Relaxed structures from a DFT study of these cases:
- tetrakis(dimethylamido)hafnium adsorbed on a full inhibitor layer of 2,2,6,6-tetramethyl-3,5-heptanedione (enol) (bound by Hthd + OH* → C11H19O2* + H2O; 1.7 per nm²) on amorphous HfO2 with 6.7 OH per nm²
- the reaction Hf(NMe2)4 → HfC8H24N4(H)* (in which the surface's O-H bond parts, with what it took from the surface in brackets; Hf(NMe2)4 = tetrakis(dimethylamido)hafnium) at a full inhibitor layer of 2,2,6,6-tetramethyl-3,5-heptanedione (enol) (bound by Hthd + OH* → C11H19O2* + H2O; 1.7 per nm²) on amorphous HfO2 with 6.7 OH per nm²
- the reaction O-H* + Hf(NMe2)4 → O-Hf(NMe2)3* + HNMe2 (Hf(NMe2)4 = tetrakis(dimethylamido)hafnium) at a full inhibitor layer of 2,2,6,6-tetramethyl-3,5-heptanedione (enol) (bound by Hthd + OH* → C11H19O2* + H2O; 1.7 per nm²) on amorphous HfO2 with 6.7 OH per nm²
- tetrakis(dimethylamido)hafnium adsorbed on a full inhibitor layer of 2,2,6,6-tetramethyl-3,5-heptanedione (enol) (bound by Hthd + OH* → C11H19O2* + H2O; 1.7 per nm²), less one molecule per cell, on amorphous HfO2 with 6.7 OH per nm²
- the reaction Hf(NMe2)4 → HfC8H24N4(H)* (in which the surface's O-H bond parts, with what it took from the surface in brackets; Hf(NMe2)4 = tetrakis(dimethylamido)hafnium) at a full inhibitor layer of 2,2,6,6-tetramethyl-3,5-heptanedione (enol) (bound by Hthd + OH* → C11H19O2* + H2O; 1.7 per nm²), less one molecule per cell, on amorphous HfO2 with 6.7 OH per nm²
- the reaction Hf(NMe2)4 → Hf(NMe2)4* (between the inhibitors; Hf(NMe2)4 = tetrakis(dimethylamido)hafnium) at a full inhibitor layer of 2,2,6,6-tetramethyl-3,5-heptanedione (enol) (bound by Hthd + OH* → C11H19O2* + H2O; 1.7 per nm²), less one molecule per cell, on amorphous HfO2 with 6.7 OH per nm²
- the reaction O-H* + Hf(NMe2)4 → O-Hf(NMe2)3* + HNMe2 (Hf(NMe2)4 = tetrakis(dimethylamido)hafnium) at a full inhibitor layer of 2,2,6,6-tetramethyl-3,5-heptanedione (enol) (bound by Hthd + OH* → C11H19O2* + H2O; 1.7 per nm²), less one molecule per cell, on amorphous HfO2 with 6.7 OH per nm²
- the reaction [C11H19O2]* + Hf(NMe2)4 → NMe2* + [C11H19O2]Hf(NMe2)3* (Hf(NMe2)4 = tetrakis(dimethylamido)hafnium) at a full inhibitor layer of 2,2,6,6-tetramethyl-3,5-heptanedione (enol) (bound by Hthd + OH* → C11H19O2* + H2O; 1.7 per nm²), less one molecule per cell, on amorphous HfO2 with 6.7 OH per nm²

They can include metastable forms and reference structures, such as a clean host or a free molecule. Learned potentials proposed many of the starting structures, and made any amorphous part.

A slab (C19H56Hf29N4O64), relaxed in r2SCAN+rVV10 with the first 49 atoms held:
172
Lattice="11.0452 0 0 -0.3012 10.8186 0 0 0 30" pbc="T T F"
H 3.936 6.808 6
O 4.147 7.473 6.655
H 0.503 1.544 7.021
H 2.618 3.776 7.005
O 1.034 0.885 7.479
O 1.971 3.436 7.627
H 6.892 8.544 7.691
O 1.544 9.102 7.87
O 9.528 8.735 8.066
Hf 3.057 7.979 8.209
H 4.377 10.627 8.22
O 2.018 6.307 8.3
O 4.565 9.685 8.312
O 6.901 8.257 8.61
Hf -0.088 9.996 8.559
O 10.165 4.413 8.75
Hf 2.333 1.742 8.914
O 4.261 1.958 8.916
Hf 1.026 4.792 8.981
H 6.879 6.044 8.958
O 9.872 0.572 9.287
O 6.962 5.309 9.578
O 7.571 2.533 9.751
Hf 8.725 8.243 9.782
O 1.72 0.124 9.932
Hf 5.617 9.168 10.042
O 1.548 3.061 10.13
Hf 8.717 4.309 10.109
O 3.958 7.954 10.117
Hf 5.618 2.347 10.356
O 9.403 6.454 10.389
O 10.53 9.066 10.431
O 5.564 0.263 10.567
Hf 8.797 1.012 10.78
O 7.66 9.826 10.836
O 0.983 5.385 10.872
O 5.046 4.194 10.951
O 6.887 7.56 10.973
O 9.74 2.813 11.216
Hf 6.206 5.764 11.69
O 1.466 8.172 11.661
Hf 0.733 10.249 11.7
Hf -0.152 6.857 11.828
Hf 0.517 3.438 11.92
O 7.726 4.499 11.956
O 4.279 2.079 12.061
O 6.846 1.814 12.203
Hf 3.387 7.977 12.179
O 5.192 9.052 12.168
O 9.98 0.176 12.244
O 1.016 1.5 12.341
O 4.189 6.137 12.368
O 10.277 5.055 12.606
O 2.814 10.206 12.58
Hf 5.141 0.295 12.673
Hf 7.389 8.711 12.724
Hf 4.038 3.93 12.813
O 9.424 8.108 12.777
O 2.066 4.098 13.147
O 6.777 6.898 13.452
O 6.687 10.455 13.479
Hf 7.426 3.165 13.613
O 5.78 4.332 13.666
O 0.459 9.913 13.716
O 0.4 6.869 13.923
Hf 10.77 1.091 13.968
O -0.052 3.176 14.165
O 2.995 8.106 14.234
O 8.838 1.794 14.265
O 4.505 0.071 14.639
O 3.814 2.746 14.628
Hf 10.242 5.152 14.593
Hf 10.16 8.62 14.728
Hf 2.254 10.091 14.739
O 8.273 4.727 14.842
O 7.972 8.77 14.802
Hf 7.917 0.176 15.124
O 1.498 1.255 15.061
Hf 1.885 3.328 15.061
H 5.659 5.142 15.071
O 6.505 1.778 15.219
O 3.212 5.188 15.319
Hf 7.475 6.756 15.345
O 9.638 10.55 15.329
Hf 1.911 6.849 15.375
O 9.509 6.854 15.624
O 0.783 5.007 15.84
O 5.785 5.669 15.921
O 0.977 8.627 15.864
Hf 4.646 1.571 16.06
H 9.643 3.132 16.508
O 3.146 0.025 16.635
H 6.342 3.473 16.866
O 2.949 3.031 16.962
O 6.912 7.808 17.004
O 7.078 10.415 17.021
O 5.413 3.354 17.097
Hf 4.141 5.015 17.056
O 3.143 6.964 17.094
H 7.016 9.403 17.077
H 2.386 0.262 17.175
H 10.007 1.562 17.246
C 9.691 2.587 17.462
H 6.354 7.351 17.644
H 4.938 9.571 17.601
H 8.161 4.667 17.67
H 2.51 2.954 17.817
H 3.127 7.624 17.792
H 8.846 8.829 17.876
H 10.458 9.577 17.941
N 8.396 2.615 18.123
H 10.47 3.066 18.076
H 0.377 5.412 18.167
N 5.268 0.789 18.265
C 8.081 3.97 18.522
C 9.541 9.368 18.519
C 4.742 10.164 18.492
O 5.29 5.97 18.732
H 0.565 7.092 18.688
Hf 7.535 0.864 18.752
O 2.85 4.81 18.766
H 3.71 9.969 18.804
H 7.065 4.057 18.908
C 0.285 6.088 19.018
N 8.96 10.578 19.05
H 3.356 1.3 19.058
H 4.597 2.559 19.229
C 4.428 1.482 19.252
H 8.778 4.338 19.292
H 10.282 6.124 19.325
H 9.833 8.681 19.331
H 5.384 9.782 19.311
H 0.113 0.634 19.376
H 7.613 6.714 19.406
H 7.056 8.373 19.618
C 2.591 5.635 19.711
H 0.933 3.503 19.776
C 10.228 0.398 19.924
C 4.908 6.451 19.851
C 7.233 7.43 20.136
C 1.151 5.628 20.206
H 4.622 1.121 20.269
H 9.841 1.333 20.339
C 3.559 6.472 20.258
H 6.361 2.927 20.56
C 0.771 4.195 20.603
N 7.225 1.025 20.79
C 5.983 6.909 20.841
H 10.214 10.567 20.767
H 10.759 4.156 20.873
H 8.015 7.608 20.878
H 6.874 4.93 20.981
H 3.302 7.04 21.133
H 1.126 7.604 21.131
C 6.722 2.259 21.344
H 5.066 8.837 21.329
C 0.909 6.565 21.388
H 7.779 10.049 21.442
H 1.356 3.853 21.46
C 6.376 5.645 21.631
H -0.144 6.511 21.673
C 5.471 7.957 21.833
C 7.664 0.151 21.851
H 7.501 2.8 21.908
H 5.878 2.099 22.036
H 5.508 5.164 22.087
H 1.505 6.287 22.261
H 7.072 5.926 22.425
H 8.44 0.629 22.473
H 4.711 7.554 22.502
H 6.306 8.286 22.453
H 6.535 10.706 22.529

A slab (C19H56Hf29N4O64), relaxed in r2SCAN+rVV10 with the first 49 atoms held:
172
Lattice="11.0452 0 0 -0.3012 10.8186 0 0 0 30" pbc="T T F"
H 3.936 6.808 6
O 4.147 7.473 6.655
H 0.503 1.544 7.021
H 2.618 3.776 7.005
O 1.034 0.885 7.479
O 1.971 3.436 7.627
H 6.892 8.544 7.691
O 1.544 9.102 7.87
O 9.528 8.735 8.066
Hf 3.057 7.979 8.209
H 4.377 10.627 8.22
O 2.018 6.307 8.3
O 4.565 9.685 8.312
O 6.901 8.257 8.61
Hf -0.088 9.996 8.559
O 10.165 4.413 8.75
Hf 2.333 1.742 8.914
O 4.261 1.958 8.916
Hf 1.026 4.792 8.981
H 6.879 6.044 8.958
O 9.872 0.572 9.287
O 6.962 5.309 9.578
O 7.571 2.533 9.751
Hf 8.725 8.243 9.782
O 1.72 0.124 9.932
Hf 5.617 9.168 10.042
O 1.548 3.061 10.13
Hf 8.717 4.309 10.109
O 3.958 7.954 10.117
Hf 5.618 2.347 10.356
O 9.403 6.454 10.389
O 10.53 9.066 10.431
O 5.564 0.263 10.567
Hf 8.797 1.012 10.78
O 7.66 9.826 10.836
O 0.983 5.385 10.872
O 5.046 4.194 10.951
O 6.887 7.56 10.973
O 9.74 2.813 11.216
Hf 6.206 5.764 11.69
O 1.466 8.172 11.661
Hf 0.733 10.249 11.7
Hf -0.152 6.857 11.828
Hf 0.517 3.438 11.92
O 7.726 4.499 11.956
O 4.279 2.079 12.061
O 6.846 1.814 12.203
Hf 3.387 7.977 12.179
O 5.192 9.052 12.168
O 9.985 0.177 12.244
O 1.021 1.502 12.346
O 4.183 6.138 12.364
O 10.275 5.056 12.606
O 2.813 10.206 12.587
Hf 5.153 0.296 12.672
Hf 7.374 8.706 12.736
Hf 4.036 3.935 12.799
O 9.424 8.11 12.77
O 2.062 4.099 13.143
O 6.778 6.903 13.473
O 6.666 10.445 13.499
Hf 7.418 3.157 13.624
O 5.774 4.339 13.651
O 0.464 9.914 13.716
O 0.403 6.874 13.919
Hf 10.771 1.09 13.965
O -0.054 3.175 14.164
O 2.986 8.11 14.238
O 8.844 1.789 14.273
O 4.5 0.075 14.639
O 3.804 2.753 14.619
Hf 10.225 5.152 14.591
Hf 10.155 8.61 14.704
Hf 2.255 10.095 14.742
O 7.977 8.778 14.807
O 8.268 4.709 14.878
O 1.497 1.256 15.08
Hf 1.871 3.342 15.053
H 5.628 5.187 15.051
Hf 7.925 0.169 15.15
O 6.484 1.814 15.156
O 3.18 5.188 15.311
O 9.655 10.544 15.336
Hf 7.469 6.773 15.408
Hf 1.901 6.858 15.38
O 9.52 6.853 15.613
O 0.763 5.005 15.845
O 5.748 5.695 15.91
O 0.967 8.634 15.878
Hf 4.647 1.599 16.02
H 9.495 3.233 16.46
O 3.178 0.028 16.657
H 6.322 3.572 16.735
H 10.063 1.646 16.986
O 2.958 3.03 16.958
O 5.432 3.372 17.047
Hf 4.116 5.009 17.049
O 7.179 10.602 17.042
O 3.178 6.982 17.077
O 7.066 7.711 17.131
H 7.076 8.681 17.076
H 2.408 0.306 17.162
C 9.718 2.619 17.341
H 9.878 10.367 17.482
H 3.238 7.673 17.74
H 4.918 9.671 17.652
H 2.492 2.97 17.799
H 7.972 4.504 17.832
H 10.55 3.101 17.88
H 0.189 5.51 18.111
N 8.547 2.496 18.181
N 5.28 0.883 18.326
H 0.468 7.177 18.604
C 10.024 10.237 18.553
C 4.805 10.253 18.565
Hf 7.448 0.872 18.685
C 8.117 3.793 18.661
O 2.636 4.857 18.667
H 10.714 9.401 18.71
O 5.17 5.663 18.839
H 8.326 9.165 18.751
H 10.766 0.324 18.977
C 0.129 6.198 18.955
H 3.828 10.036 19.008
H 3.377 1.443 19.09
H 4.634 2.699 19.184
H 7.163 3.725 19.191
N 8.727 9.982 19.219
C 4.447 1.63 19.279
H 8.858 4.239 19.34
H 10.127 6.292 19.259
H 5.552 9.842 19.288
H 7.471 6.041 19.546
H 0.652 3.6 19.735
C 2.425 5.646 19.651
H 7.067 7.723 19.689
C 4.796 6.174 19.935
C 0.982 5.713 20.142
H 4.636 1.351 20.318
C 3.442 6.369 20.271
C 7.185 6.803 20.264
C 0.554 4.301 20.564
C 8.962 9.649 20.632
H 8.972 2.387 20.737
H 9.62 8.778 20.719
N 7.263 1.145 20.784
H 10.554 4.311 20.885
C 5.883 6.446 20.972
H 7.982 6.927 21.001
H 6.297 4.302 21.079
H 1.076 7.687 21.065
H 8.021 9.447 21.136
H 9.439 10.499 21.118
H 3.211 6.924 21.163
C 0.787 6.665 21.321
H 1.162 3.941 21.398
H 5.237 8.477 21.417
H 5.386 10.69 21.363
C 8.268 1.955 21.451
H 10.775 6.677 21.596
C 6.053 5.127 21.75
C 6.442 0.528 21.797
C 5.507 7.562 21.947
H 7.817 2.782 22.023
H 8.853 1.366 22.179
H 1.353 6.352 22.201
H 5.14 4.87 22.292
H 5.912 1.277 22.41
H 6.866 5.233 22.473
H 6.738 10.742 22.504
H 4.678 7.285 22.601
H 6.364 7.786 22.587

A slab (C17H49Hf29N3O64), relaxed in r2SCAN+rVV10 with the first 49 atoms held:
162
Lattice="11.0452 0 0 -0.3012 10.8186 0 0 0 30" pbc="T T F"
H 3.936 6.808 6
O 4.147 7.473 6.655
H 0.503 1.544 7.021
H 2.618 3.776 7.005
O 1.034 0.885 7.479
O 1.971 3.436 7.627
H 6.892 8.544 7.691
O 1.544 9.102 7.87
O 9.528 8.735 8.066
Hf 3.057 7.979 8.209
H 4.377 10.627 8.22
O 2.018 6.307 8.3
O 4.565 9.685 8.312
O 6.901 8.257 8.61
Hf -0.088 9.996 8.559
O 10.165 4.413 8.75
Hf 2.333 1.742 8.914
O 4.261 1.958 8.916
Hf 1.026 4.792 8.981
H 6.879 6.044 8.958
O 9.872 0.572 9.287
O 6.962 5.309 9.578
O 7.571 2.533 9.751
Hf 8.725 8.243 9.782
O 1.72 0.124 9.932
Hf 5.617 9.168 10.042
O 1.548 3.061 10.13
Hf 8.717 4.309 10.109
O 3.958 7.954 10.117
Hf 5.618 2.347 10.356
O 9.403 6.454 10.389
O 10.53 9.066 10.431
O 5.564 0.263 10.567
Hf 8.797 1.012 10.78
O 7.66 9.826 10.836
O 0.983 5.385 10.872
O 5.046 4.194 10.951
O 6.887 7.56 10.973
O 9.74 2.813 11.216
Hf 6.206 5.764 11.69
O 1.466 8.172 11.661
Hf 0.733 10.249 11.7
Hf -0.152 6.857 11.828
Hf 0.517 3.438 11.92
O 7.726 4.499 11.956
O 4.279 2.079 12.061
O 6.846 1.814 12.203
Hf 3.387 7.977 12.179
O 5.192 9.052 12.168
O 9.925 0.194 12.276
O 0.98 1.487 12.342
O 4.226 6.12 12.401
O 2.807 10.168 12.537
O 10.268 5.047 12.598
Hf 5.144 0.279 12.681
O 9.412 8.098 12.77
Hf 7.361 8.724 12.76
Hf 4.06 3.902 12.854
O 2.075 4.061 13.149
Hf 7.57 3.221 13.506
O 6.775 6.888 13.466
O 6.608 10.433 13.606
O 5.848 4.177 13.702
O 0.44 9.898 13.694
O 0.412 6.856 13.911
Hf 10.719 1.079 13.993
O 10.946 3.16 14.152
O 2.991 8.094 14.221
O 8.717 1.716 14.391
O 4.375 0.157 14.595
Hf 10.249 5.158 14.595
O 3.822 2.766 14.687
Hf 10.17 8.58 14.722
Hf 2.214 10.053 14.707
O 8.301 4.695 14.824
O 7.992 8.745 14.821
O 1.496 1.253 15.047
Hf 1.872 3.318 15.067
H 5.703 5 15.1
Hf 7.963 0.017 15.313
O 3.209 5.169 15.332
O 9.707 10.501 15.347
Hf 7.457 6.72 15.404
Hf 1.935 6.826 15.386
O 9.506 6.83 15.621
O 0.787 5 15.832
O 6.416 1.303 15.906
O 5.81 5.534 15.94
O 0.968 8.594 15.854
Hf 4.456 1.486 16.159
O 2.8 10.671 16.638
H 10.086 3.17 16.672
H 6.267 3.534 16.836
O 2.882 3.025 17.01
O 6.871 7.675 17.025
Hf 4.133 4.987 17.097
O 3.223 6.974 17.05
O 5.418 3.279 17.233
H 7.221 8.541 17.279
O 7.634 10.595 17.325
H 2.102 10.716 17.297
H 9.814 1.562 17.357
H 8.671 5.056 17.493
C 9.697 2.633 17.555
H 3.31 7.667 17.71
H 2.388 2.996 17.838
N 8.319 2.994 17.822
H 5.064 9.659 17.862
Hf 7.105 1.334 18.105
H 0.255 5.574 18.133
C 8.239 4.366 18.243
N 4.962 0.871 18.375
H 10.359 2.887 18.399
H 7.211 4.678 18.425
H 0.561 7.269 18.545
O 2.716 4.905 18.73
C 4.635 10.248 18.676
O 5.224 5.785 18.795
H 3.608 9.894 18.843
C 0.215 6.308 18.938
H 8.813 4.546 19.168
H 10.22 6.432 19.246
H 7.474 6.822 19.255
H 3.161 1.31 19.416
C 4.236 1.56 19.437
H 4.335 2.643 19.35
H 6.851 8.413 19.647
H 5.212 10.044 19.589
C 2.501 5.772 19.655
H 0.764 3.731 19.842
C 4.865 6.39 19.852
H 8.522 10.053 19.9
N 7.636 0.94 20.059
C 1.063 5.865 20.145
C 7.135 7.45 20.074
C 3.51 6.562 20.196
H 4.608 1.263 20.427
H 6.693 2.768 20.488
C 0.621 4.476 20.623
C 8.216 10.786 20.648
H 6.908 4.857 20.747
C 5.965 6.813 20.824
H 7.957 7.62 20.774
H 10.606 4.493 20.886
C 7.335 2.018 20.969
H 3.269 7.191 21.034
H 1.15 7.882 20.974
H 9.429 0.443 21.05
H 8.243 2.546 21.31
C 0.87 6.871 21.279
H 1.188 4.168 21.505
C 6.45 5.51 21.487
H 5.036 8.676 21.485
H 7.747 10.244 21.486
H -0.185 6.892 21.556
H 6.797 1.68 21.87
C 5.474 7.771 21.91
H 5.631 4.975 21.974
H 7.2 5.751 22.244
H 1.443 6.602 22.169
H 6.327 8.073 22.521
H 4.743 7.306 22.574

A slab (C19H56Hf29N4O64), relaxed in r2SCAN+rVV10 with the first 49 atoms held:
172
Lattice="11.0452 0 0 -0.3012 10.8186 0 0 0 30" pbc="T T F"
H 3.936 6.808 6
O 4.147 7.473 6.655
H 0.503 1.544 7.021
H 2.618 3.776 7.005
O 1.034 0.885 7.479
O 1.971 3.436 7.627
H 6.892 8.544 7.691
O 1.544 9.102 7.87
O 9.528 8.735 8.066
Hf 3.057 7.979 8.209
H 4.377 10.627 8.22
O 2.018 6.307 8.3
O 4.565 9.685 8.312
O 6.901 8.257 8.61
Hf -0.088 9.996 8.559
O 10.165 4.413 8.75
Hf 2.333 1.742 8.914
O 4.261 1.958 8.916
Hf 1.026 4.792 8.981
H 6.879 6.044 8.958
O 9.872 0.572 9.287
O 6.962 5.309 9.578
O 7.571 2.533 9.751
Hf 8.725 8.243 9.782
O 1.72 0.124 9.932
Hf 5.617 9.168 10.042
O 1.548 3.061 10.13
Hf 8.717 4.309 10.109
O 3.958 7.954 10.117
Hf 5.618 2.347 10.356
O 9.403 6.454 10.389
O 10.53 9.066 10.431
O 5.564 0.263 10.567
Hf 8.797 1.012 10.78
O 7.66 9.826 10.836
O 0.983 5.385 10.872
O 5.046 4.194 10.951
O 6.887 7.56 10.973
O 9.74 2.813 11.216
Hf 6.206 5.764 11.69
O 1.466 8.172 11.661
Hf 0.733 10.249 11.7
Hf -0.152 6.857 11.828
Hf 0.517 3.438 11.92
O 7.726 4.499 11.956
O 4.279 2.079 12.061
O 6.846 1.814 12.203
Hf 3.387 7.977 12.179
O 5.192 9.052 12.168
O 9.929 0.173 12.261
O 0.969 1.484 12.328
O 4.228 6.123 12.403
O 10.255 5.047 12.58
O 2.814 10.187 12.558
Hf 5.111 0.279 12.693
Hf 7.374 8.702 12.749
O 9.416 8.093 12.782
Hf 4.061 3.9 12.878
O 2.075 4.072 13.139
Hf 7.566 3.219 13.488
O 6.782 6.857 13.453
O 6.644 10.442 13.551
O 5.853 4.167 13.727
O 0.441 9.898 13.703
O 0.431 6.844 13.903
Hf 10.695 1.073 13.972
O 10.935 3.163 14.137
O 3.029 8.092 14.233
O 8.711 1.73 14.367
Hf 10.286 5.162 14.572
O 4.472 0.105 14.651
O 3.807 2.706 14.67
Hf 10.195 8.577 14.739
Hf 2.237 10.057 14.727
O 8.322 4.693 14.846
O 7.96 8.704 14.823
O 1.426 1.245 15.004
Hf 1.875 3.283 15.061
Hf 7.895 0.013 15.243
H 5.761 4.944 15.181
O 3.279 5.112 15.36
Hf 7.497 6.676 15.367
Hf 2.003 6.773 15.394
O 9.638 10.498 15.355
O 9.532 6.817 15.622
O 0.812 4.996 15.812
O 0.991 8.573 15.833
O 6.574 1.42 16.01
O 5.882 5.503 16.002
Hf 4.531 1.535 16.238
O 2.931 0.058 16.605
H 9.795 2.004 16.71
H 7.802 3.36 16.711
H 10.153 3.746 16.901
H 2.102 0.405 16.952
O 2.717 2.944 16.976
O 3.1 6.859 17.145
O 7.033 7.62 17.084
Hf 4.234 4.834 17.151
H 4.846 9.359 17.162
O 7.112 10.218 17.156
H 7.12 9.227 17.302
C 9.671 2.873 17.354
O 5.231 3.148 17.395
N 8.245 3.142 17.606
H 6.462 7.154 17.711
H 3.058 7.523 17.838
H 2.323 2.958 17.855
H 8.693 5.18 17.992
H 9.029 9.534 17.99
C 4.541 9.757 18.13
N 4.982 0.4 18.2
Hf 7.075 1.216 18.257
H 10.167 2.674 18.3
H 0.451 5.501 18.283
H 3.493 9.482 18.292
H 10.429 10.558 18.32
C 8.13 4.35 18.438
H 7.088 4.636 18.53
C 9.465 10.199 18.728
O 5.33 6.026 18.761
O 2.947 4.7 18.86
H 5.142 9.256 18.898
H 3.032 0.55 19.013
H 0.644 7.108 18.999
N 8.895 0.489 19.078
C 4.059 0.883 19.229
C 0.366 6.072 19.21
H 4.07 1.971 19.279
H 8.54 4.145 19.429
H 10.367 6.067 19.533
H 7.662 7.007 19.477
H 6.969 8.628 19.485
H 0.955 3.422 19.649
H 9.715 9.599 19.619
C 2.675 5.519 19.804
H 10.608 1.437 19.887
H 5.763 3.709 19.887
C 4.93 6.528 19.868
C 7.182 7.757 20.104
H 4.317 0.499 20.224
C 9.569 1.184 20.161
N 6.632 1.815 20.194
C 1.244 5.469 20.325
C 3.605 6.415 20.321
H 9.049 2.101 20.439
C 0.845 4.009 20.56
C 5.942 2.983 20.679
C 5.944 7.208 20.811
H 10.845 3.955 20.87
H 7.903 8.071 20.864
H 4.779 9.056 21.019
H 6.99 10.799 20.991
H 9.649 0.554 21.062
H 4.964 2.737 21.129
H 3.323 6.979 21.191
C 6.796 0.9 21.306
H 1.458 3.549 21.338
H 7.061 5.399 21.273
H 6.528 3.462 21.475
H 1.22 7.331 21.464
C 1.032 6.266 21.611
C 5.299 8.327 21.642
H 5.825 0.632 21.753
C 6.43 6.121 21.789
H -0.007 6.159 21.928
H 7.395 1.35 22.115
H 6.086 8.852 22.185
H 5.599 5.59 22.256
H 1.67 5.905 22.421
H 4.599 7.94 22.384
H 7.024 6.597 22.572

A slab (C19H56Hf29N4O64), relaxed in r2SCAN+rVV10 with the first 49 atoms held:
172
Lattice="11.0452 0 0 -0.3012 10.8186 0 0 0 30" pbc="T T F"
H 3.936 6.808 6
O 4.147 7.473 6.655
H 0.503 1.544 7.021
H 2.618 3.776 7.005
O 1.034 0.885 7.479
O 1.971 3.436 7.627
H 6.892 8.544 7.691
O 1.544 9.102 7.87
O 9.528 8.735 8.066
Hf 3.057 7.979 8.209
H 4.377 10.627 8.22
O 2.018 6.307 8.3
O 4.565 9.685 8.312
O 6.901 8.257 8.61
Hf -0.088 9.996 8.559
O 10.165 4.413 8.75
Hf 2.333 1.742 8.914
O 4.261 1.958 8.916
Hf 1.026 4.792 8.981
H 6.879 6.044 8.958
O 9.872 0.572 9.287
O 6.962 5.309 9.578
O 7.571 2.533 9.751
Hf 8.725 8.243 9.782
O 1.72 0.124 9.932
Hf 5.617 9.168 10.042
O 1.548 3.061 10.13
Hf 8.717 4.309 10.109
O 3.958 7.954 10.117
Hf 5.618 2.347 10.356
O 9.403 6.454 10.389
O 10.53 9.066 10.431
O 5.564 0.263 10.567
Hf 8.797 1.012 10.78
O 7.66 9.826 10.836
O 0.983 5.385 10.872
O 5.046 4.194 10.951
O 6.887 7.56 10.973
O 9.74 2.813 11.216
Hf 6.206 5.764 11.69
O 1.466 8.172 11.661
Hf 0.733 10.249 11.7
Hf -0.152 6.857 11.828
Hf 0.517 3.438 11.92
O 7.726 4.499 11.956
O 4.279 2.079 12.061
O 6.846 1.814 12.203
Hf 3.387 7.977 12.179
O 5.192 9.052 12.168
O 9.983 0.204 12.253
O 1.021 1.512 12.377
O 4.182 6.131 12.392
Hf 5.188 0.318 12.647
O 10.267 5.034 12.583
O 2.782 10.178 12.577
Hf 4.024 3.926 12.802
O 9.385 8.122 12.808
Hf 7.356 8.647 12.772
O 2.05 4.151 13.204
O 6.764 6.849 13.464
O 6.711 10.443 13.498
Hf 7.432 3.184 13.589
O 5.758 4.304 13.664
O 0.426 9.919 13.722
O 0.399 6.866 13.877
Hf 10.756 1.074 13.998
O -0.049 3.153 14.209
O 3.004 8.07 14.235
O 8.824 1.776 14.318
O 4.437 0.148 14.537
O 3.743 2.733 14.594
Hf 10.234 5.151 14.567
Hf 10.126 8.625 14.74
Hf 2.242 10.101 14.728
O 6.448 1.876 14.943
O 8.264 4.735 14.868
O 7.862 8.708 14.944
O 1.513 1.179 15.124
Hf 1.875 3.333 15.128
H 4.999 6.329 15.124
Hf 7.831 0.197 15.159
Hf 1.875 6.838 15.372
O 9.551 10.527 15.37
Hf 7.526 6.663 15.456
H 5.602 3.993 15.631
O 3.12 5.096 15.628
O 9.575 6.853 15.58
O 0.731 5.041 15.828
O 0.953 8.635 15.83
Hf 4.733 1.601 15.918
O 5.487 6.312 15.962
O 5.339 3.68 16.519
O 6.443 0.175 16.734
O 3.149 10.686 16.674
O 3.057 7.156 17.04
H 10.584 1.703 17.096
H 2.079 1.918 17.192
O 2.636 2.716 17.159
H 0.108 3.395 17.237
H 5.902 10.185 17.197
Hf 4.186 5.207 17.289
O 7.582 6.781 17.447
H 3.279 8.027 17.376
H 2.576 10.687 17.446
C 10.712 2.559 17.779
H 0.661 8.001 17.943
H -0.02 5.446 18.004
H 6.78 6.745 17.976
H 9.701 2.892 18.068
H 4.52 1.581 18.186
H 6.121 2.423 18.266
C 5.157 2.272 18.763
O 2.463 5.271 18.79
O 5.02 6.504 18.784
H 6.559 8.704 18.763
N 0.459 2.204 18.944
H 10.586 0.296 19.014
N 4.45 3.519 19.049
C 0.358 7.988 18.988
H 10.324 8.155 19.024
H 1.961 0.067 19.05
C 10.803 5.581 19.062
H 9.76 5.901 19.132
H 5.198 9.769 19.214
C 2.136 6.332 19.472
H 0.851 8.812 19.5
H 3.323 10.425 19.514
Hf 2.258 3.092 19.574
H 10.902 4.619 19.573
C 6.007 9.142 19.599
C 10.782 1.166 19.662
H 5.343 1.699 19.679
C 0.652 6.643 19.685
C 4.486 7.191 19.722
C 2.674 0.032 19.88
H 9.798 1.529 20.004
H 6.189 4.326 19.986
C 3.107 7.202 19.986
H 7.151 6.702 20.128
C 5.147 4.068 20.222
H 6.692 9.789 20.153
H 0.291 0.822 20.535
N 2.816 1.329 20.481
C 5.466 8.042 20.531
H 4.661 4.967 20.581
H 1.97 10.127 20.608
H 2.75 7.947 20.679
C 6.645 7.16 20.977
H 5.168 3.347 21.051
C 0.293 6.797 21.169
H 10.307 7.151 21.23
H 0.153 2.718 21.528
N 1.9 3.907 21.453
H 7.366 7.786 21.507
H 4.035 9.366 21.525
H 4.573 0.88 21.598
C 3.532 1.22 21.732
H 0.363 5.842 21.682
H 6.316 6.374 21.659
H 0.925 7.523 21.684
C 4.829 8.664 21.772
H 3.362 5.373 21.877
H 3.56 2.181 22.244
C 0.838 3.241 22.193
H 5.59 9.216 22.327
H 3.051 0.489 22.402
C 2.658 4.717 22.382
H 4.42 7.896 22.434
H 0.243 3.967 22.768
H 1.235 2.51 22.915
H 1.997 5.359 22.983
H 3.224 4.101 23.102
